Relaxed structures: I41/amd Sn(100) on R-3m MoB2(10-14)

5 cells of Sn(100) on 4 of MoB2(10-14), with [010] along [1-210]; the film is strained by +3.1% and −2.2% in the plane and −0.5% along its normal. The learned potential PET-MAD placed the film on the substrate, for up to three pairs of terminations. DFT then relaxed up to 6 Å on each side of the interface, with the rest of the substrate held and the rest of the film rigid, and the same atoms of each slab alone.

The interface (B80Mo40Sn40), relaxed in r2SCAN+rVV10:
160
Lattice="6.0189 0 0 0 15.5738 0 0 0 34.56" pbc="T T F"
B 0 2.348 6.831
B 3.009 2.348 6.831
B 0 10.135 6.831
B 3.009 10.135 6.831
Mo 1.504 0.636 6.924
Mo 4.514 0.636 6.924
Mo 1.504 8.423 6.924
Mo 4.514 8.423 6.924
B 3.008 6.716 6.999
B 6.017 6.716 6.999
B 3.008 14.503 6.999
B 6.017 14.503 6.999
B 1.505 2.852 7.4
B 4.514 2.852 7.4
B 1.505 10.639 7.4
B 4.514 10.639 7.4
B 1.502 6.286 7.647
B 4.512 6.286 7.647
B 1.502 14.073 7.647
B 4.512 14.073 7.647
Mo 0.001 4.539 7.784
Mo 3.01 4.539 7.784
Mo 0.001 12.325 7.784
Mo 3.01 12.325 7.784
Mo 0 1.704 9.115
Mo 3.01 1.704 9.115
B 1.504 3.507 9.147
B 4.513 3.507 9.147
B 1.503 7.708 9.059
B 4.513 7.708 9.059
Mo 0 9.491 9.115
Mo 3.01 9.491 9.115
B 1.504 11.294 9.147
B 4.513 11.294 9.147
B 1.503 15.495 9.059
B 4.513 15.495 9.059
B 3.008 3.865 9.954
B 6.018 3.865 9.954
Mo 1.505 5.695 10.047
Mo 4.514 5.695 10.047
B 3.008 11.652 9.954
B 6.018 11.652 9.954
Mo 1.505 13.482 10.047
Mo 4.514 13.482 10.047
B 3.009 7.494 10.109
B 6.018 7.494 10.109
B 3.009 15.281 10.109
B 6.018 15.281 10.109
B 0 1.071 11.369
B 3.01 1.071 11.369
Mo 1.505 2.881 11.438
Mo 4.514 2.881 11.438
B 0 8.858 11.369
B 3.01 8.858 11.369
Mo 1.505 10.668 11.438
Mo 4.514 10.668 11.438
B 0 4.708 11.497
B 3.01 4.708 11.497
B 0 12.495 11.497
B 3.01 12.495 11.497
B 1.505 5.063 12.29
B 4.514 5.063 12.289
B 1.505 12.857 12.289
B 4.514 12.854 12.29
B 1.505 0.907 12.436
B 4.514 0.903 12.436
Mo 0.001 6.891 12.365
Mo 3.008 6.891 12.365
B 1.505 8.691 12.437
B 4.514 8.694 12.44
Mo 3.011 14.68 12.371
Mo 6.017 14.68 12.371
B 1.505 2.24 13.702
B 4.514 2.243 13.702
B 1.505 10.035 13.693
B 4.514 10.03 13.695
Mo 3.011 4.056 13.764
Mo 6.017 4.056 13.764
B 1.505 5.884 13.837
B 4.514 5.883 13.838
Mo 0.003 11.848 13.765
Mo 3.007 11.848 13.765
B 1.505 13.681 13.833
B 4.514 13.676 13.833
B 0.001 6.245 14.643
B 3.009 6.245 14.643
B 3.01 14.032 14.645
B 6.018 14.032 14.645
Mo 1.505 0.265 14.709
Mo 4.514 0.263 14.7
Mo 4.514 8.048 14.693
Mo 1.505 8.05 14.691
B 0.002 9.852 14.746
B 3.008 9.852 14.746
B 3.011 2.059 14.76
B 6.018 2.059 14.76
Mo 1.505 5.239 16.042
Mo 4.514 5.23 16.024
Mo 1.505 12.995 16.028
Mo 4.514 13.006 16.041
B 3.012 3.432 16.054
B 6.016 3.432 16.054
B 0.006 11.205 16.053
B 3.003 11.205 16.053
B 3.011 6.975 16.286
B 6.017 6.975 16.286
B 0.001 14.756 16.286
B 3.009 14.756 16.286
B 1.505 3.121 16.847
B 4.514 3.129 16.858
Mo 3.02 9.155 16.912
Mo 6.009 9.155 16.912
B 1.505 10.936 16.923
B 4.514 10.912 16.887
Mo 0.005 1.39 16.989
Mo 3.005 1.39 16.99
B 1.505 7.383 16.992
B 4.514 7.358 17.026
B 1.505 15.153 16.967
B 4.514 15.167 16.955
Sn 1.505 5.615 19.015
Sn 1.505 12.244 19.005
Sn 4.515 12.603 18.961
Sn 4.515 5.982 19.084
Sn 1.505 2.675 19.297
Sn 4.514 3.017 19.265
Sn 1.505 8.673 19.341
Sn 4.514 9.62 19.344
Sn 1.506 15.227 19.382
Sn 4.516 15.569 19.369
Sn 4.515 7.494 21.848
Sn 1.505 10.894 21.796
Sn 4.514 1.3 22.133
Sn 1.505 1.506 22.13
Sn 1.505 4.712 22.105
Sn 1.506 7.753 22.244
Sn 4.514 10.642 22.214
Sn 4.516 13.681 22.157
Sn 4.515 4.454 22.282
Sn 1.506 13.906 22.317
Sn 1.508 2.828 25.037
Sn 4.521 3.098 25.035
Sn 1.508 5.942 25.037
Sn 4.521 6.213 25.035
Sn 1.508 9.057 25.037
Sn 4.521 9.327 25.035
Sn 1.508 12.172 25.037
Sn 4.521 12.442 25.035
Sn 1.508 15.287 25.037
Sn 4.521 15.557 25.035
Sn 1.501 1.431 27.782
Sn 4.509 1.376 27.782
Sn 1.501 4.546 27.782
Sn 4.509 4.491 27.782
Sn 4.509 7.606 27.782
Sn 1.501 7.661 27.782
Sn 4.509 10.72 27.782
Sn 1.501 10.776 27.782
Sn 4.509 13.835 27.782
Sn 1.501 13.89 27.782

The strained slab of I41/amd Sn(100) alone (Sn40), relaxed in r2SCAN+rVV10:
40
Lattice="6.0189 0 0 0 15.5738 0 0 0 21.6" pbc="T T F"
Sn 1.5 2.946 6.636
Sn 4.51 2.933 6.637
Sn 4.509 6.047 6.638
Sn 1.5 6.062 6.636
Sn 1.5 9.176 6.636
Sn 4.51 9.162 6.637
Sn 1.5 12.291 6.636
Sn 4.509 12.276 6.637
Sn 1.5 15.405 6.637
Sn 4.51 15.392 6.636
Sn 4.514 1.345 9.324
Sn 1.505 1.418 9.323
Sn 1.505 4.533 9.322
Sn 4.514 4.46 9.325
Sn 1.505 7.647 9.323
Sn 4.514 7.575 9.323
Sn 4.514 10.69 9.325
Sn 1.505 10.761 9.322
Sn 4.514 13.805 9.323
Sn 1.505 13.876 9.324
Sn 1.501 2.795 12.282
Sn 4.515 3.066 12.28
Sn 1.501 5.91 12.282
Sn 4.515 6.18 12.28
Sn 1.501 9.025 12.282
Sn 4.515 9.295 12.28
Sn 1.501 12.14 12.282
Sn 4.515 12.41 12.28
Sn 1.501 15.254 12.282
Sn 4.515 15.524 12.28
Sn 4.502 1.344 15.028
Sn 1.494 1.399 15.028
Sn 1.494 4.514 15.028
Sn 4.502 4.459 15.028
Sn 1.494 7.629 15.028
Sn 4.502 7.573 15.028
Sn 1.494 10.743 15.028
Sn 4.502 10.688 15.028
Sn 4.502 13.803 15.028
Sn 1.494 13.858 15.028
